Relaxed crystal structures

V2CN (R-3m), no spin, relaxed in r2SCAN:
{"group": "R-3m", "cell": {"a": 2.919, "c": 14.296}, "sites": [["C", "3a", 0, 0, 0], ["N", "3b", 0, 0, 0.5], ["V", "6c", 0, 0, 0.2558]]}

AlVN2 (R-3m), relaxed in r2SCAN:
{"group": "R-3m", "cell": {"a": 2.87, "c": 14.546}, "sites": [["Al", "3a", 0, 0, 0], ["V", "3b", 0, 0, 0.5], ["N", "6c", 0, 0, 0.2552]]}

VBN2 (C2/m), relaxed in r2SCAN:
{"group": "C2/m", "cell": {"a": 5.372, "b": 3.078, "c": 4.939, "beta": 103.45}, "sites": [["V", "2a", 0, 0, 0], ["B", "2d", 0, 0.5, 0.5], ["N", "4i", 0.3848, 0, 0.2304]]}

VSiN2 (R-3m), relaxed in r2SCAN:
{"group": "R-3m", "cell": {"a": 2.776, "c": 15.189}, "sites": [["Si", "3a", 0, 0, 0], ["V", "3b", 0, 0, 0.5], ["N", "6c", 0, 0, 0.2663]]}

VSiN2 (R-3m), no spin, relaxed in r2SCAN:
{"group": "R-3m", "cell": {"a": 2.717, "c": 15.286}, "sites": [["Si", "3a", 0, 0, 0], ["V", "3b", 0, 0, 0.5], ["N", "6c", 0, 0, 0.2662]]}

VSiC2 (R-3m), relaxed in r2SCAN:
{"group": "R-3m", "cell": {"a": 2.867, "c": 14.593}, "sites": [["Si", "3a", 0, 0, 0], ["V", "3b", 0, 0, 0.5], ["C", "6c", 0, 0, 0.2559]]}

SiC (Fm-3m), no spin, relaxed in r2SCAN:
{"group": "Fm-3m", "cell": {"a": 4.027}, "sites": [["Si", "4a", 0, 0, 0], ["C", "4b", 0.5, 0.5, 0.5]]}

MgVN2 (R-3m), relaxed in r2SCAN:
{"group": "R-3m", "cell": {"a": 2.93, "c": 14.866}, "sites": [["Mg", "3a", 0, 0, 0], ["V", "3b", 0, 0, 0.5], ["N", "6c", 0, 0, 0.2431]]}
